Relaxed point defects in ScMg3 (I-43m)

Each is one defect in a periodic cell, named by the atoms that it adds and removes. Nearby atoms may have rearranged, and its site needn't be the most stable one. Unless it was free, the lattice is the bulk crystal's, which may come from another functional.

One interstitial H atom (HMg12Sc4), relaxed in r2SCAN with the lattice free:
17
Lattice="4.5283 4.5283 -4.5283 4.5283 4.5283 4.5283 4.5283 -4.5283 4.5283" pbc="T T T"
Mg 5.636 3.417 -1.152
Sc 1.146 1.141 1.14
Mg 5.676 1.103 1.102
Mg 3.421 3.417 1.142
Mg 7.95 3.377 1.102
Mg 5.636 5.632 1.142
Sc 7.912 7.907 1.14
Mg 5.636 -1.151 3.416
Mg 3.421 1.143 3.416
Mg 7.95 1.103 3.376
Sc 5.674 3.379 3.378
Mg 10.204 3.417 3.416
Mg 7.91 5.632 3.416
H 4.529 4.524 4.523
Mg 5.636 1.143 5.631
Mg 7.91 3.417 5.631
Sc 7.912 1.141 7.906
